Relaxed crystal structures

Cs2IrOCl5 (Cmcm), relaxed in r2SCAN:
{"group": "Cmcm", "cell": {"a": 7.157, "b": 16.701, "c": 8.675}, "sites": [["Cs", "4c", 0, 0.0317, 0.25], ["Cs", "4c", 0, 0.7264, 0.25], ["Ir", "4c", 0, 0.3879, 0.25], ["O", "4c", 0, 0.4943, 0.25], ["Cl", "4c", 0, 0.2434, 0.25], ["Cl", "16h", 0.2335, 0.3824, 0.0585]]}

Cs2IrOCl5 (I4mm), relaxed in r2SCAN:
{"group": "I4mm", "cell": {"a": 7.245, "c": 10.249}, "sites": [["Cs", "4b", 0, 0.5, 0.245], ["Ir", "2a", 0, 0, 0.0027], ["O", "2a", 0, 0, 0.1766], ["Cl", "2a", 0, 0, 0.7691], ["Cl", "8c", 0.2302, 0.2302, 0.9962]]}

MgIrBr6 (C2), relaxed in r2SCAN:
{"group": "C2", "cell": {"a": 6.527, "b": 11.336, "c": 6.567, "beta": 109.24}, "sites": [["Mg", "2a", 0, 0.1667, 0], ["Ir", "2a", 0, 0.8351, 0], ["Br", "4c", 0.2248, -0.0087, 0.2356], ["Br", "4c", 0.2663, 0.3314, 0.2304], ["Br", "4c", 0.2373, 0.6823, 0.2337]]}
